Relaxed structures: P63/mmc Sm(0001) on P-3m1 TiS2(0001)

12 cells of Sm(0001) on 13 of TiS2(0001), with [01-10] along [7-5-20]; the film is strained by −2.2% and −2.2% in the plane and +1.5% along its normal. The learned potential PET-MAD placed the film on the substrate, for up to three pairs of terminations. DFT then relaxed up to 6 Å on each side of the interface, with the rest of the substrate held and the rest of the film rigid, and the same atoms of each slab alone.

The interface (S104Sm48Ti52), relaxed in r2SCAN+rVV10:
204
Lattice="-3.4122 11.8201 0 -8.5304 -8.8651 0 0 0 44.8" pbc="T T F"
S -8.532 -4.931 7.009
S -5.12 -4.931 7.009
S -10.238 -1.976 7.009
S -6.826 -1.976 7.009
S -3.414 -1.976 7.009
S -8.532 0.979 7.009
S -5.12 0.979 7.009
S -1.708 0.979 7.009
S -10.238 3.934 7.009
S -6.826 3.934 7.009
S -3.414 3.934 7.009
S -5.12 6.889 7.009
S -3.414 9.844 7.009
Ti -6.829 -5.923 8.42
Ti -8.535 -2.968 8.42
Ti -5.123 -2.968 8.42
Ti -10.242 -0.013 8.42
Ti -6.829 -0.013 8.42
Ti -3.417 -0.013 8.42
Ti -8.535 2.942 8.42
Ti -5.123 2.942 8.42
Ti -1.711 2.942 8.42
Ti -6.829 5.897 8.42
Ti -3.417 5.897 8.42
Ti -5.123 8.852 8.42
Ti -3.417 11.807 8.42
S -8.532 -6.9 9.824
S -6.826 -3.945 9.824
S -8.532 -0.99 9.824
S -5.12 -0.99 9.824
S -1.708 -0.99 9.824
S -10.238 1.965 9.824
S -6.826 1.965 9.824
S -3.414 1.965 9.824
S -8.532 4.92 9.824
S -5.12 4.92 9.824
S -1.708 4.92 9.824
S -6.826 7.875 9.824
S -3.414 7.875 9.824
S -8.53 -4.925 12.735
S -5.118 -4.925 12.735
S -10.236 -1.97 12.735
S -6.824 -1.97 12.735
S -3.412 -1.97 12.735
S -8.53 0.985 12.735
S -5.118 0.985 12.735
S -1.706 0.985 12.735
S -10.236 3.94 12.735
S -6.824 3.94 12.735
S -3.412 3.94 12.735
S -5.118 6.895 12.735
S -3.412 9.85 12.735
Ti -6.824 -5.91 14.141
Ti -8.53 -2.955 14.141
Ti -5.118 -2.955 14.141
Ti -10.236 0 14.141
Ti -6.824 0 14.141
Ti -3.412 0 14.141
Ti 0 0 14.141
Ti -8.53 2.955 14.141
Ti -5.118 2.955 14.141
Ti -1.706 2.955 14.141
Ti -6.824 5.91 14.141
Ti -3.412 5.91 14.141
Ti -5.118 8.865 14.141
S -8.53 -6.895 15.548
S -6.824 -3.94 15.548
S -8.53 -0.985 15.548
S -5.118 -0.985 15.548
S -1.706 -0.985 15.548
S -10.236 1.97 15.548
S -6.824 1.97 15.548
S -3.412 1.97 15.548
S -8.53 4.925 15.548
S -5.118 4.925 15.548
S -1.706 4.925 15.548
S -6.824 7.88 15.548
S -3.412 7.88 15.548
S -8.53 -4.925 18.458
S -5.118 -4.925 18.458
S -10.236 -1.97 18.458
S -6.824 -1.97 18.458
S -3.412 -1.97 18.458
S -8.53 0.985 18.458
S -5.118 0.985 18.458
S -1.706 0.985 18.458
S -10.236 3.94 18.458
S -6.824 3.94 18.458
S -3.412 3.94 18.458
S -5.118 6.895 18.458
S -3.412 9.85 18.458
Ti -6.824 -5.91 19.865
Ti -8.53 -2.955 19.865
Ti -5.118 -2.955 19.865
Ti -10.236 0 19.865
Ti -6.824 0 19.865
Ti -3.412 0 19.865
Ti 0 0 19.865
Ti -8.53 2.955 19.865
Ti -5.118 2.955 19.865
Ti -1.706 2.955 19.865
Ti -6.824 5.91 19.865
Ti -3.412 5.91 19.865
Ti -5.118 8.865 19.865
S -8.53 -6.895 21.272
S -6.824 -3.94 21.272
S -8.53 -0.985 21.272
S -5.118 -0.985 21.272
S -1.706 -0.985 21.272
S -10.236 1.97 21.272
S -6.824 1.97 21.272
S -3.412 1.97 21.272
S -8.53 4.925 21.272
S -5.118 4.925 21.272
S -1.706 4.925 21.272
S -6.824 7.88 21.272
S -3.412 7.88 21.272
S -8.582 -4.858 24.146
S -5.139 -4.808 24.092
S -3.364 -1.929 24.141
S -3.438 3.928 24.115
S -10.234 4.021 24.122
S -6.847 3.989 24.138
S -5.136 6.938 24.084
S -3.35 9.864 24.14
S -10.268 -1.961 24.166
S -6.85 -1.901 24.235
S -8.512 1.003 24.25
S -5.105 0.959 24.227
S -1.654 1.017 24.152
Ti -6.813 -5.78 25.467
Ti -5.07 -2.877 25.523
Ti -11.881 2.958 25.492
Ti -5.138 2.965 25.498
Ti -1.747 2.978 25.504
Ti -8.544 3.063 25.522
Ti -3.516 5.914 25.475
Ti -6.858 6.009 25.474
Ti -5.06 8.877 25.527
Ti -8.597 -2.919 25.555
Ti -10.257 -0.016 25.571
Ti -6.819 0.037 25.635
Ti -3.291 -0.027 25.552
S -6.826 -3.84 27.007
S -10.233 1.999 27.025
S -3.4 2.01 27.006
S -5.255 4.922 26.96
S -8.641 5.07 26.984
S -3.414 7.754 27.023
S -6.795 7.97 26.98
S -8.506 -6.816 27.097
S -8.498 -1.023 27.145
S -1.517 -0.967 27.073
S -4.958 -0.865 27.119
S -6.907 2.063 27.078
S -1.807 4.887 27.089
Sm -6.792 -5.548 29.134
Sm -6.344 -1.992 29.126
Sm -8.687 0.933 29.083
Sm -5.151 1.453 29.08
Sm -1.817 2.809 29.139
Sm -7.29 4.085 29.093
Sm -11.534 3.099 29.186
Sm -9.523 -2.532 29.309
Sm -2.98 -0.957 29.347
Sm -4.149 5.424 29.347
Sm -3.652 8.737 29.48
Sm -6.957 7.486 29.604
Sm -8.893 -4.721 32.084
Sm -1.342 0.744 32.118
Sm -3.848 3.159 32.075
Sm -9.705 4.549 32.063
Sm -5.631 -3.723 32.219
Sm -8.095 -1.162 32.178
Sm -4.734 -0.351 32.193
Sm -10.605 1.228 32.215
Sm -7.179 2.145 32.163
Sm -6.373 5.575 32.285
Sm -2.944 6.607 32.275
Sm -5.504 9.113 32.316
Sm -6.913 -5.22 35.185
Sm -9.472 -2.757 35.185
Sm -6.06 -1.772 35.185
Sm -2.647 -0.787 35.185
Sm -8.619 0.691 35.185
Sm -5.207 1.676 35.185
Sm -1.794 2.66 35.185
Sm -11.178 3.153 35.185
Sm -7.766 4.138 35.185
Sm -4.354 5.123 35.185
Sm -6.913 7.586 35.185
Sm -3.501 8.571 35.185
Sm -8.336 -6.703 38.015
Sm -7.483 -3.256 38.015
Sm -4.07 -2.271 38.015
Sm -10.042 -0.793 38.015
Sm -6.63 0.192 38.015
Sm -3.217 1.177 38.015
Sm -9.189 2.654 38.015
Sm -5.777 3.639 38.015
Sm -2.364 4.624 38.015
Sm -8.336 6.102 38.015
Sm -4.923 7.087 38.015
Sm -4.071 10.534 38.015

The strained slab of P63/mmc Sm(0001) alone (Sm48), relaxed in r2SCAN+rVV10:
48
Lattice="-3.4122 11.8201 0 -8.5304 -8.8651 0 0 0 21.6" pbc="T T F"
Sm -6.957 -5.148 6.434
Sm -9.515 -2.685 6.436
Sm -6.105 -1.7 6.432
Sm -2.69 -0.715 6.438
Sm -8.662 0.762 6.441
Sm -5.252 1.748 6.435
Sm -1.839 2.732 6.445
Sm -11.223 3.225 6.437
Sm -7.811 4.209 6.441
Sm -4.398 5.195 6.432
Sm -6.957 7.659 6.438
Sm -3.545 8.642 6.438
Sm -8.979 -4.644 9.254
Sm -5.568 -3.659 9.252
Sm -8.126 -1.197 9.254
Sm -4.716 -0.212 9.251
Sm -1.303 0.773 9.254
Sm -10.686 1.265 9.252
Sm -7.274 2.251 9.254
Sm -3.863 3.236 9.253
Sm -9.834 4.714 9.253
Sm -6.42 5.698 9.252
Sm -3.009 6.683 9.252
Sm -5.568 9.146 9.254
Sm -6.96 -5.139 12.262
Sm -9.519 -2.676 12.262
Sm -6.107 -1.691 12.262
Sm -2.695 -0.706 12.262
Sm -8.666 0.771 12.262
Sm -5.254 1.756 12.262
Sm -1.842 2.741 12.262
Sm -11.226 3.234 12.262
Sm -7.813 4.219 12.262
Sm -4.401 5.204 12.262
Sm -6.96 7.666 12.262
Sm -3.548 8.652 12.262
Sm -8.383 -6.622 15.092
Sm -7.53 -3.175 15.092
Sm -4.118 -2.19 15.092
Sm -10.089 -0.712 15.092
Sm -6.677 0.273 15.092
Sm -3.265 1.258 15.092
Sm -9.236 2.735 15.092
Sm -5.824 3.72 15.092
Sm -2.412 4.705 15.092
Sm -8.383 6.183 15.092
Sm -4.971 7.168 15.092
Sm -4.118 10.615 15.092
